Relaxed structures from a DFT study of the etch step (*O)2SiCl2 + Cl2(g) → (*O)SiCl3 + *OCl (Cl2 breaking the Si-O back bond) on α-quartz SiO2(0001) with 9.7 geminal silanols per nm²

They can include metastable forms, forms that only their symmetry keeps from distorting, and reference structures, such as a clean host or a free molecule. Many lattices were held, and may come from another functional. Learned potentials proposed many of the starting structures, and made any amorphous part.

A slab (2 Cl, 26 H, 82 O and 35 Si atoms), relaxed in r2SCAN+rVV10 with the first 56 atoms held:
145
Lattice="12.8783 0 0 -6.4392 11.153 0 0 0 22.5" pbc="T T F"
O 4.898 0.035 6
H 0.004 0.703 6.009
O 0.299 1.628 6
H 8.283 2.296 6.009
O 8.578 3.221 6
H 3.683 3.89 6.009
O 3.978 4.815 6
H -0.916 5.483 6.009
O -0.621 6.408 6
H 7.363 7.076 6.009
O 7.658 8.001 6
H 2.764 8.669 6.009
O 3.058 9.595 6
H -1.836 10.263 6.009
H 6.634 0.006 6.192
H 2.035 1.599 6.192
H 10.314 3.192 6.192
H 5.714 4.786 6.192
H 1.115 6.379 6.192
H -3.484 7.972 6.192
H 4.794 9.565 6.192
O 7.541 0.274 6.441
O 2.942 1.867 6.441
O -1.658 3.46 6.441
O 6.621 5.053 6.441
O 2.022 6.647 6.441
O -2.578 8.24 6.441
O 5.701 9.833 6.441
Si 4.106 0.968 7.098
Si -0.493 2.562 7.098
Si 7.786 4.155 7.098
Si 3.187 5.748 7.098
Si -1.413 7.341 7.098
Si 6.866 8.935 7.098
Si 2.267 10.528 7.098
O 9.677 0.513 7.697
O 5.077 2.107 7.697
O 0.478 3.7 7.697
O 8.757 5.293 7.697
O 4.157 6.887 7.697
O -0.442 8.48 7.697
O -5.042 10.073 7.697
O -0.869 1.538 8.291
O 7.41 3.131 8.291
O 2.81 4.724 8.291
O -1.789 6.317 8.291
O 6.49 7.911 8.291
O 1.891 9.504 8.291
O -2.709 11.097 8.291
Si 10.744 0.739 8.89
Si 6.144 2.333 8.89
Si 1.545 3.926 8.89
Si -3.054 5.519 8.89
Si 5.225 7.113 8.89
Si 0.625 8.706 8.89
Si -3.974 10.299 8.89
O 6.594 0.905 9.491
O 2.033 2.509 9.485
O 10.303 4.106 9.497
O 5.709 5.692 9.472
O 1.084 7.277 9.466
O -3.493 8.888 9.501
O 4.798 10.471 9.468
O 10.063 1.569 10.091
O 5.469 3.166 10.097
O 0.87 4.758 10.101
O 9.138 6.369 10.091
O 4.546 7.946 10.095
O -0.069 9.527 10.095
O -4.649 11.134 10.098
Si 1.741 1.478 10.693
Si 10.026 3.061 10.702
Si 5.437 4.665 10.688
Si 0.827 6.258 10.692
Si -3.761 7.857 10.719
Si 4.504 9.448 10.683
Si -0.129 11.021 10.697
O 0.28 1.683 11.341
O 8.555 3.255 11.34
O 3.977 4.877 11.346
O 3.036 9.682 11.314
O 4.851 0.065 11.374
O -0.608 6.458 11.403
O 7.685 8.117 11.425
O 7.429 0.09 11.838
O 2.867 1.704 11.84
O -1.716 3.28 11.832
O 6.578 4.906 11.807
O 1.989 6.534 11.781
O -2.614 8.071 11.841
O 5.626 9.683 11.823
Si 3.284 5.845 12.44
Si 2.328 10.591 12.448
Si 4.165 1.012 12.489
Si -0.426 2.574 12.496
Si 7.871 4.2 12.462
Si -1.34 7.362 12.53
Si 6.91 9.016 12.526
O 9.776 0.586 12.944
O 4.365 6.922 12.947
O 5.247 2.076 13.017
O 0.667 3.645 13.015
O 8.98 5.261 12.954
O -0.301 8.47 13.081
O -4.961 10.171 13.08
O 2.81 5.026 13.748
O 1.949 9.694 13.741
O 3.698 0.173 13.813
O -0.853 1.659 13.754
O 7.417 3.363 13.764
O -1.799 6.499 13.814
O 6.482 8.161 13.82
Si 10.737 0.803 14.241
Si 6.189 2.457 14.288
Si 1.586 4.113 14.261
Si -2.953 5.446 14.269
Si 5.257 7.209 14.279
Si 0.715 8.817 14.294
Si -3.995 10.463 14.326
O -2.03 4.193 14.741
O 6.027 5.935 14.908
O 4.906 10.617 14.863
O 6.959 1.229 15.001
O 2.424 2.934 15.009
O 1.428 7.547 14.996
H 10.426 3.381 15.1
H 4.456 9.791 15.115
H 6.591 0.344 15.203
H -0.324 4.746 15.191
H 5.61 5.083 15.151
H 0.997 6.682 15.172
Cl -3.264 8.799 15.219
H 8.936 1.598 15.313
O 9.901 1.733 15.302
H 4.304 3.191 15.266
O 5.267 3.347 15.303
O 0.63 4.969 15.269
H 8.053 6.047 15.339
H 3.343 7.778 15.298
O 4.293 7.998 15.336
H 1.965 2.195 15.434
O -0.086 9.775 15.361
O 8.997 5.898 15.508
H -1.005 9.53 15.54
Cl 1.417 0.207 15.845

A slab (2 Cl, 26 H, 82 O and 35 Si atoms), relaxed in r2SCAN+rVV10 with the first 56 atoms held:
145
Lattice="12.8783 0 0 -6.4392 11.153 0 0 0 25" pbc="T T F"
O 4.898 0.035 6
H 0.004 0.703 6.009
O 0.299 1.628 6
H 8.283 2.296 6.009
O 8.578 3.221 6
H 3.683 3.89 6.009
O 3.978 4.815 6
H -0.916 5.483 6.009
O -0.621 6.408 6
H 7.363 7.076 6.009
O 7.658 8.001 6
H 2.764 8.669 6.009
O 3.058 9.595 6
H -1.836 10.263 6.009
H 6.634 0.006 6.192
H 2.035 1.599 6.192
H 10.314 3.192 6.192
H 5.714 4.786 6.192
H 1.115 6.379 6.192
H -3.484 7.972 6.192
H 4.794 9.565 6.192
O 7.541 0.274 6.441
O 2.942 1.867 6.441
O -1.658 3.46 6.441
O 6.621 5.053 6.441
O 2.022 6.647 6.441
O -2.578 8.24 6.441
O 5.701 9.833 6.441
Si 4.106 0.968 7.098
Si -0.493 2.562 7.098
Si 7.786 4.155 7.098
Si 3.187 5.748 7.098
Si -1.413 7.341 7.098
Si 6.866 8.935 7.098
Si 2.267 10.528 7.098
O 9.677 0.513 7.697
O 5.077 2.107 7.697
O 0.478 3.7 7.697
O 8.757 5.293 7.697
O 4.157 6.887 7.697
O -0.442 8.48 7.697
O -5.042 10.073 7.697
O -0.869 1.538 8.291
O 7.41 3.131 8.291
O 2.81 4.724 8.291
O -1.789 6.317 8.291
O 6.49 7.911 8.291
O 1.891 9.504 8.291
O -2.709 11.097 8.291
Si 10.744 0.739 8.89
Si 6.144 2.333 8.89
Si 1.545 3.926 8.89
Si -3.054 5.519 8.89
Si 5.225 7.113 8.89
Si 0.625 8.706 8.89
Si -3.974 10.299 8.89
O 6.593 0.905 9.491
O 2.032 2.509 9.485
O 10.305 4.106 9.497
O 5.709 5.692 9.471
O 1.083 7.276 9.466
O -3.492 8.888 9.501
O 4.798 10.471 9.468
O 10.064 1.568 10.091
O 5.469 3.166 10.097
O 0.87 4.758 10.101
O 9.138 6.37 10.091
O 4.546 7.945 10.095
O -0.07 9.527 10.095
O -4.648 11.134 10.098
Si 1.741 1.478 10.694
Si 10.028 3.061 10.701
Si 5.437 4.666 10.688
Si 0.827 6.258 10.692
Si -3.762 7.858 10.719
Si 4.504 9.447 10.682
Si -0.131 11.02 10.697
O 0.281 1.683 11.341
O 8.556 3.256 11.338
O 3.977 4.877 11.347
O 3.036 9.682 11.312
O 4.85 0.064 11.375
O -0.608 6.456 11.404
O 7.685 8.119 11.425
O 7.428 0.09 11.838
O 2.867 1.705 11.84
O -1.715 3.28 11.831
O 6.58 4.908 11.805
O 1.989 6.533 11.781
O -2.613 8.071 11.84
O 5.625 9.684 11.823
Si 3.284 5.845 12.441
Si 2.328 10.592 12.447
Si 4.166 1.013 12.49
Si -0.425 2.574 12.496
Si 7.873 4.202 12.459
Si -1.34 7.361 12.53
Si 6.909 9.018 12.526
O 9.776 0.587 12.942
O 4.366 6.921 12.947
O 5.249 2.075 13.017
O 0.668 3.647 13.015
O 8.984 5.262 12.95
O -0.299 8.468 13.079
O -4.962 10.174 13.081
O 2.81 5.029 13.75
O 1.951 9.695 13.739
O 3.698 0.173 13.813
O -0.853 1.661 13.755
O 7.417 3.368 13.763
O -1.799 6.5 13.815
O 6.482 8.161 13.819
Si 10.736 0.805 14.24
Si 6.192 2.459 14.286
Si 1.587 4.113 14.261
Si -2.956 5.449 14.27
Si 5.258 7.21 14.279
Si 0.717 8.817 14.291
Si -3.996 10.465 14.327
O -2.034 4.197 14.746
O 6.028 5.938 14.911
O 4.906 10.617 14.859
O 6.966 1.23 14.995
O 2.427 2.933 15.003
O 1.429 7.548 14.995
H 10.422 3.384 15.103
H 4.456 9.791 15.114
H 6.595 0.346 15.198
H -0.323 4.744 15.193
H 5.613 5.085 15.154
H 0.999 6.683 15.172
Cl -3.267 8.8 15.219
H 8.935 1.598 15.312
O 9.9 1.733 15.301
H 4.306 3.19 15.264
O 5.269 3.346 15.304
O 0.631 4.966 15.271
H 8.046 6.053 15.332
H 3.342 7.779 15.296
O 4.293 7.999 15.334
H 1.968 2.196 15.433
O -0.087 9.778 15.354
O 8.99 5.904 15.504
H -1.007 9.536 15.529
Cl 1.416 0.21 15.844

A slab (4 Cl, 26 H, 82 O and 35 Si atoms), relaxed in r2SCAN+rVV10 with the first 56 atoms held:
147
Lattice="12.8783 0 0 -6.4392 11.153 0 0 0 25" pbc="T T F"
O 4.898 0.035 6
H 0.004 0.703 6.009
O 0.299 1.628 6
H 8.283 2.296 6.009
O 8.578 3.221 6
H 3.683 3.89 6.009
O 3.978 4.815 6
H -0.916 5.483 6.009
O -0.621 6.408 6
H 7.363 7.076 6.009
O 7.658 8.001 6
H 2.764 8.669 6.009
O 3.058 9.595 6
H -1.836 10.263 6.009
H 6.634 0.006 6.192
H 2.035 1.599 6.192
H 10.314 3.192 6.192
H 5.714 4.786 6.192
H 1.115 6.379 6.192
H -3.484 7.972 6.192
H 4.794 9.565 6.192
O 7.541 0.274 6.441
O 2.942 1.867 6.441
O -1.658 3.46 6.441
O 6.621 5.053 6.441
O 2.022 6.647 6.441
O -2.578 8.24 6.441
O 5.701 9.833 6.441
Si 4.106 0.968 7.098
Si -0.493 2.562 7.098
Si 7.786 4.155 7.098
Si 3.187 5.748 7.098
Si -1.413 7.341 7.098
Si 6.866 8.935 7.098
Si 2.267 10.528 7.098
O 9.677 0.513 7.697
O 5.077 2.107 7.697
O 0.478 3.7 7.697
O 8.757 5.293 7.697
O 4.157 6.887 7.697
O -0.442 8.48 7.697
O -5.042 10.073 7.697
O -0.869 1.538 8.291
O 7.41 3.131 8.291
O 2.81 4.724 8.291
O -1.789 6.317 8.291
O 6.49 7.911 8.291
O 1.891 9.504 8.291
O -2.709 11.097 8.291
Si 10.744 0.739 8.89
Si 6.144 2.333 8.89
Si 1.545 3.926 8.89
Si -3.054 5.519 8.89
Si 5.225 7.113 8.89
Si 0.625 8.706 8.89
Si -3.974 10.299 8.89
O 6.597 0.905 9.49
O 2.026 2.508 9.488
O 10.304 4.108 9.503
O 5.706 5.69 9.47
O 1.084 7.277 9.467
O -3.493 8.887 9.497
O 4.797 10.471 9.47
O 10.063 1.57 10.091
O 5.47 3.165 10.099
O 0.868 4.759 10.101
O 9.137 6.369 10.09
O 4.55 7.945 10.097
O -0.068 9.528 10.096
O -4.648 11.133 10.099
Si 1.74 1.476 10.698
Si 10.028 3.06 10.706
Si 5.437 4.665 10.688
Si 0.826 6.258 10.693
Si -3.761 7.858 10.716
Si 4.503 9.447 10.683
Si -0.127 11.022 10.697
O 8.559 3.255 11.348
O 3.976 4.871 11.347
O 3.032 9.671 11.309
O 4.855 0.069 11.375
O 0.283 1.674 11.355
O -0.608 6.461 11.407
O 7.683 8.12 11.42
O 7.433 0.091 11.837
O 2.871 1.708 11.839
O -1.714 3.272 11.838
O 6.581 4.912 11.802
O 1.99 6.531 11.781
O -2.614 8.076 11.837
O 5.622 9.685 11.829
Si 3.283 5.839 12.441
Si 2.328 10.581 12.445
Si 4.169 1.018 12.489
Si -0.426 2.566 12.507
Si 7.873 4.209 12.463
Si -1.341 7.37 12.53
Si 6.913 9.02 12.521
O 9.794 0.561 12.938
O 4.37 6.914 12.941
O 5.249 2.084 13.018
O 0.667 3.637 13.028
O 8.982 5.271 12.952
O -0.301 8.48 13.078
O -4.957 10.175 13.074
O 1.949 9.692 13.742
O 3.701 0.179 13.811
O -0.861 1.656 13.769
O 7.41 3.383 13.769
O 2.806 5.026 13.75
O -1.803 6.517 13.817
O 6.478 8.172 13.817
Si 10.709 0.83 14.254
Si 6.184 2.473 14.291
Si 1.582 4.117 14.272
Si -2.958 5.465 14.273
Si 5.25 7.223 14.275
Si 0.709 8.822 14.297
Si -3.993 10.471 14.324
O -2.032 4.219 14.753
O 6.005 5.961 14.938
O 6.958 1.248 15.005
O 2.418 2.945 15.031
O 1.417 7.554 15.003
O 4.828 10.667 14.981
H 10.413 3.407 15.104
H 4.425 9.78 15.079
H 6.594 0.361 15.206
H -0.333 4.757 15.19
H 5.595 5.1 15.162
H 0.988 6.687 15.179
Cl -3.264 8.808 15.217
H 8.9 1.639 15.31
O 9.86 1.801 15.261
H 4.295 3.2 15.272
O 5.258 3.364 15.302
O 0.622 4.98 15.27
H 8.041 6.069 15.338
H 3.333 7.81 15.291
O 4.279 8.051 15.296
O -0.089 9.792 15.354
H 1.956 2.21 15.461
O 8.985 5.918 15.505
H -1.008 9.551 15.539
Cl 1.408 0.208 15.834
Cl 4.885 10.982 17.69
Cl 11.418 0.031 19.68

A slab (4 Cl, 26 H, 82 O and 35 Si atoms), relaxed in r2SCAN+rVV10 with the first 56 atoms held:
147
Lattice="12.8783 0 0 -6.4392 11.153 0 0 0 25" pbc="T T F"
O 4.898 0.035 6
H 0.004 0.703 6.009
O 0.299 1.628 6
H 8.283 2.296 6.009
O 8.578 3.221 6
H 3.683 3.89 6.009
O 3.978 4.815 6
H -0.916 5.483 6.009
O -0.621 6.408 6
H 7.363 7.076 6.009
O 7.658 8.001 6
H 2.764 8.669 6.009
O 3.058 9.595 6
H -1.836 10.263 6.009
H 6.634 0.006 6.192
H 2.035 1.599 6.192
H 10.314 3.192 6.192
H 5.714 4.786 6.192
H 1.115 6.379 6.192
H -3.484 7.972 6.192
H 4.794 9.565 6.192
O 7.541 0.274 6.441
O 2.942 1.867 6.441
O -1.658 3.46 6.441
O 6.621 5.053 6.441
O 2.022 6.647 6.441
O -2.578 8.24 6.441
O 5.701 9.833 6.441
Si 4.106 0.968 7.098
Si -0.493 2.562 7.098
Si 7.786 4.155 7.098
Si 3.187 5.748 7.098
Si -1.413 7.341 7.098
Si 6.866 8.935 7.098
Si 2.267 10.528 7.098
O 9.677 0.513 7.697
O 5.077 2.107 7.697
O 0.478 3.7 7.697
O 8.757 5.293 7.697
O 4.157 6.887 7.697
O -0.442 8.48 7.697
O -5.042 10.073 7.697
O -0.869 1.538 8.291
O 7.41 3.131 8.291
O 2.81 4.724 8.291
O -1.789 6.317 8.291
O 6.49 7.911 8.291
O 1.891 9.504 8.291
O -2.709 11.097 8.291
Si 10.744 0.739 8.89
Si 6.144 2.333 8.89
Si 1.545 3.926 8.89
Si -3.054 5.519 8.89
Si 5.225 7.113 8.89
Si 0.625 8.706 8.89
Si -3.974 10.299 8.89
O 6.641 0.906 9.456
O 2.023 2.523 9.539
O 10.297 4.102 9.487
O 5.7 5.685 9.463
O 1.093 7.289 9.489
O -3.489 8.889 9.497
O 4.803 10.472 9.467
O 10.058 1.566 10.09
O 5.471 3.156 10.103
O 0.859 4.771 10.089
O 9.14 6.376 10.093
O 4.541 7.945 10.094
O -0.086 9.528 10.082
O -4.66 11.138 10.089
Si 1.713 1.462 10.726
Si 10.01 3.061 10.691
Si 5.43 4.661 10.682
Si 0.828 6.26 10.705
Si -3.759 7.869 10.724
Si 4.499 9.449 10.681
Si -0.136 11.029 10.65
O 4.825 0.135 11.245
O 8.535 3.257 11.321
O 3.969 4.86 11.34
O 3.017 9.703 11.282
O 0.242 1.659 11.357
O -0.599 6.467 11.429
O 7.695 8.153 11.437
O 7.372 0.071 11.84
O -1.739 3.295 11.823
O 6.57 4.919 11.798
O 1.986 6.509 11.808
O -2.601 8.083 11.833
O 5.596 9.669 11.841
O 2.811 1.648 11.917
Si 4.178 0.991 12.442
Si 7.861 4.206 12.445
Si 2.291 10.587 12.422
Si -0.471 2.564 12.498
Si 3.278 5.801 12.457
Si -1.344 7.376 12.543
Si 6.924 9.063 12.544
O 9.688 0.62 12.926
O 8.976 5.256 12.941
O 5.206 2.107 12.985
O 0.632 3.618 13.026
O 4.354 6.874 12.98
O -0.313 8.481 13.12
O -4.932 10.223 13.06
O 7.394 3.373 13.746
O 2.804 4.937 13.739
O 1.949 9.667 13.709
O -2.492 11.149 13.715
O -0.956 1.677 13.755
O -1.823 6.517 13.823
O 6.466 8.192 13.826
Si 10.618 0.844 14.239
Si 6.152 2.48 14.254
Si 1.552 4.073 14.274
Si -2.981 5.467 14.268
Si 5.258 7.227 14.286
Si 0.738 8.793 14.309
O -2.064 4.224 14.774
Cl -5.349 11.044 14.774
O 6.038 5.97 14.944
O 4.759 10.652 14.873
O 6.919 1.246 14.966
O 1.422 7.513 15.017
Si -3.243 10.678 15.022
O 2.305 2.876 15.081
H 10.383 3.413 15.127
H 1 6.629 15.138
H 4.346 9.796 15.089
H 6.545 0.386 15.23
H -0.349 4.764 15.19
H 5.619 5.111 15.158
H 8.824 1.654 15.295
O 9.79 1.786 15.289
H 4.288 3.21 15.285
O 5.246 3.383 15.274
O 0.609 4.981 15.254
H 7.995 6.057 15.305
H 3.338 7.762 15.307
O 4.278 8.021 15.328
Cl -3.182 8.732 15.439
O 0.013 9.762 15.427
O 8.947 5.952 15.478
H 1.795 2.411 15.775
H -0.443 9.333 16.157
Cl 3.915 0.534 16.616
Cl 0.649 0.907 16.764

A slab (4 Cl, 26 H, 82 O and 35 Si atoms), relaxed in r2SCAN+rVV10 with the first 56 atoms held:
147
Lattice="12.8783 0 0 -6.4392 11.153 0 0 0 25" pbc="T T F"
O 4.898 0.035 6
H 0.004 0.703 6.009
O 0.299 1.628 6
H 8.283 2.296 6.009
O 8.578 3.221 6
H 3.683 3.89 6.009
O 3.978 4.815 6
H -0.916 5.483 6.009
O -0.621 6.408 6
H 7.363 7.076 6.009
O 7.658 8.001 6
H 2.764 8.669 6.009
O 3.058 9.595 6
H -1.836 10.263 6.009
H 6.634 0.006 6.192
H 2.035 1.599 6.192
H 10.314 3.192 6.192
H 5.714 4.786 6.192
H 1.115 6.379 6.192
H -3.484 7.972 6.192
H 4.794 9.565 6.192
O 7.541 0.274 6.441
O 2.942 1.867 6.441
O -1.658 3.46 6.441
O 6.621 5.053 6.441
O 2.022 6.647 6.441
O -2.578 8.24 6.441
O 5.701 9.833 6.441
Si 4.106 0.968 7.098
Si -0.493 2.562 7.098
Si 7.786 4.155 7.098
Si 3.187 5.748 7.098
Si -1.413 7.341 7.098
Si 6.866 8.935 7.098
Si 2.267 10.528 7.098
O 9.677 0.513 7.697
O 5.077 2.107 7.697
O 0.478 3.7 7.697
O 8.757 5.293 7.697
O 4.157 6.887 7.697
O -0.442 8.48 7.697
O -5.042 10.073 7.697
O -0.869 1.538 8.291
O 7.41 3.131 8.291
O 2.81 4.724 8.291
O -1.789 6.317 8.291
O 6.49 7.911 8.291
O 1.891 9.504 8.291
O -2.709 11.097 8.291
Si 10.744 0.739 8.89
Si 6.144 2.333 8.89
Si 1.545 3.926 8.89
Si -3.054 5.519 8.89
Si 5.225 7.113 8.89
Si 0.625 8.706 8.89
Si -3.974 10.299 8.89
O 4.815 10.466 9.441
O 6.543 0.906 9.527
O 10.315 4.097 9.467
O 5.71 5.693 9.459
O 1.089 7.288 9.482
O -3.474 8.88 9.463
O 2.026 2.536 9.571
O 10.066 1.567 10.097
O 5.476 3.179 10.092
O 0.847 4.779 10.082
O 9.162 6.354 10.101
O 4.517 7.936 10.081
O -0.073 9.537 10.1
O -4.638 11.141 10.094
Si 4.472 9.445 10.641
Si 10.047 3.07 10.688
Si 5.445 4.674 10.682
Si 0.822 6.266 10.703
Si -3.736 7.856 10.682
Si -0.146 11.017 10.743
Si 1.758 1.458 10.758
O 3.008 9.727 11.238
O 8.589 3.308 11.34
O 3.989 4.875 11.349
O 7.659 8.075 11.299
O 0.292 1.626 11.419
O -0.598 6.497 11.44
O 4.871 0.028 11.517
O 7.443 0.118 11.849
O -1.682 3.297 11.799
O 6.599 4.955 11.777
O 1.994 6.518 11.789
O -2.612 8.114 11.81
O 5.571 9.637 11.808
O 2.865 1.623 11.941
Si 7.91 4.288 12.433
Si 3.288 5.829 12.447
Si 6.896 8.954 12.401
Si 2.352 10.611 12.422
Si -0.427 2.583 12.515
Si -1.33 7.451 12.531
Si 4.2 1.019 12.614
O -4.877 10.132 12.782
O 9.815 0.583 12.937
O 8.997 5.372 12.92
O 5.269 2.179 12.976
O 0.681 3.655 13.001
O 4.369 6.907 12.955
O -0.279 8.556 13.072
O 7.452 3.479 13.749
O 2.822 4.992 13.748
O 6.524 8.159 13.743
O 2.031 9.661 13.684
O -0.925 1.772 13.816
O -1.818 6.657 13.846
O 3.883 0.319 14.065
Si 6.236 2.543 14.233
Si 10.648 0.929 14.293
Si 1.568 4.123 14.267
Si -2.993 5.618 14.27
Si 5.281 7.252 14.256
Si 0.791 8.817 14.265
Cl -5.256 10.84 14.26
O -2.099 4.363 14.786
O 7.055 1.298 14.867
O 1.473 7.504 14.913
O 6.035 6.009 14.952
O 2.347 2.94 15.075
H 10.335 3.53 15.074
H 1.014 6.658 15.112
H 4.435 9.897 15.141
O 4.727 10.827 15.131
H 6.683 0.452 15.183
H 8.805 1.765 15.232
O 9.765 1.951 15.212
H -0.367 4.794 15.154
O 0.595 4.988 15.25
H 5.646 5.131 15.153
H 4.392 3.234 15.332
O 5.343 3.43 15.281
H 7.966 6.19 15.288
H 3.395 7.879 15.262
O 4.34 8.119 15.269
O 8.926 6.167 15.44
O 0.135 9.795 15.398
Si -3.109 11.056 15.532
H 1.859 2.459 15.759
Cl -3.01 9.04 15.758
H -0.611 9.462 15.912
Cl 1.679 0.535 16.737
Cl 4.728 0.686 16.836

A slab (4 Cl, 26 H, 82 O and 35 Si atoms), relaxed in r2SCAN+rVV10 with the first 56 atoms held:
147
Lattice="12.8783 0 0 -6.4392 11.153 0 0 0 25" pbc="T T F"
O 4.898 0.035 6
H 0.004 0.703 6.009
O 0.299 1.628 6
H 8.283 2.296 6.009
O 8.578 3.221 6
H 3.683 3.89 6.009
O 3.978 4.815 6
H -0.916 5.483 6.009
O -0.621 6.408 6
H 7.363 7.076 6.009
O 7.658 8.001 6
H 2.764 8.669 6.009
O 3.058 9.595 6
H -1.836 10.263 6.009
H 6.634 0.006 6.192
H 2.035 1.599 6.192
H 10.314 3.192 6.192
H 5.714 4.786 6.192
H 1.115 6.379 6.192
H -3.484 7.972 6.192
H 4.794 9.565 6.192
O 7.541 0.274 6.441
O 2.942 1.867 6.441
O -1.658 3.46 6.441
O 6.621 5.053 6.441
O 2.022 6.647 6.441
O -2.578 8.24 6.441
O 5.701 9.833 6.441
Si 4.106 0.968 7.098
Si -0.493 2.562 7.098
Si 7.786 4.155 7.098
Si 3.187 5.748 7.098
Si -1.413 7.341 7.098
Si 6.866 8.935 7.098
Si 2.267 10.528 7.098
O 9.677 0.513 7.697
O 5.077 2.107 7.697
O 0.478 3.7 7.697
O 8.757 5.293 7.697
O 4.157 6.887 7.697
O -0.442 8.48 7.697
O -5.042 10.073 7.697
O -0.869 1.538 8.291
O 7.41 3.131 8.291
O 2.81 4.724 8.291
O -1.789 6.317 8.291
O 6.49 7.911 8.291
O 1.891 9.504 8.291
O -2.709 11.097 8.291
Si 10.744 0.739 8.89
Si 6.144 2.333 8.89
Si 1.545 3.926 8.89
Si -3.054 5.519 8.89
Si 5.225 7.113 8.89
Si 0.625 8.706 8.89
Si -3.974 10.299 8.89
O 6.594 0.905 9.49
O 2.032 2.509 9.483
O 10.304 4.107 9.5
O 5.708 5.69 9.465
O 1.084 7.276 9.465
O -3.493 8.888 9.502
O 4.797 10.471 9.471
O 10.065 1.57 10.092
O 5.472 3.165 10.099
O 0.869 4.758 10.102
O 9.139 6.369 10.092
O 4.547 7.944 10.096
O -0.07 9.526 10.096
O -4.648 11.134 10.098
Si 1.742 1.478 10.692
Si 10.031 3.061 10.705
Si 5.441 4.667 10.685
Si 0.828 6.259 10.692
Si -3.761 7.857 10.721
Si 4.505 9.446 10.685
Si -0.129 11.02 10.697
O 0.282 1.68 11.341
O 8.562 3.255 11.349
O 3.983 4.876 11.348
O 3.036 9.677 11.312
O 4.852 0.065 11.375
O -0.602 6.465 11.412
O 7.684 8.113 11.427
O 7.43 0.088 11.836
O 2.87 1.71 11.835
O -1.708 3.281 11.832
O 6.588 4.918 11.794
O 1.993 6.533 11.778
O -2.613 8.071 11.842
O 5.625 9.678 11.827
Si 3.287 5.845 12.438
Si 2.328 10.587 12.447
Si 4.165 1.015 12.487
Si -0.421 2.57 12.498
Si 7.875 4.212 12.459
Si -1.339 7.368 12.537
Si 6.911 9.013 12.529
O 9.78 0.581 12.94
O 4.367 6.923 12.943
O 5.249 2.081 13.011
O 0.678 3.636 13.019
O 8.987 5.268 12.955
O -0.309 8.482 13.095
O -4.96 10.169 13.079
O 2.816 5.029 13.748
O 1.952 9.689 13.74
O 3.696 0.178 13.808
O -0.851 1.655 13.754
O 7.403 3.391 13.766
O -1.792 6.501 13.819
O 6.482 8.155 13.822
Si 10.736 0.803 14.24
Si 6.206 2.44 14.275
Si 1.599 4.106 14.262
Si -2.948 5.449 14.273
Si 5.254 7.208 14.279
Si 0.716 8.819 14.303
Si -3.995 10.468 14.326
O -2.028 4.195 14.744
O 7.027 1.214 14.933
O 6.023 5.929 14.906
O 4.9 10.616 14.867
O 2.458 2.935 14.999
O 1.427 7.541 14.993
H 10.426 3.379 15.097
H 4.443 9.795 15.12
H 6.643 0.355 15.208
H 4.297 3.155 15.223
H -0.313 4.729 15.196
H 5.599 5.099 15.188
H 0.997 6.676 15.169
Cl -3.266 8.805 15.217
H 8.931 1.6 15.292
O 9.898 1.737 15.294
O 5.266 3.254 15.346
O 0.641 4.95 15.277
H 8.059 6.058 15.337
H 3.334 7.77 15.293
O 4.286 7.986 15.338
H 2.021 2.193 15.444
O -0.054 9.785 15.384
O 9 5.899 15.511
H -0.959 9.546 15.625
Cl 1.399 0.217 15.828
Cl 4.711 1.206 17.253
Cl -2.211 10.736 18.313
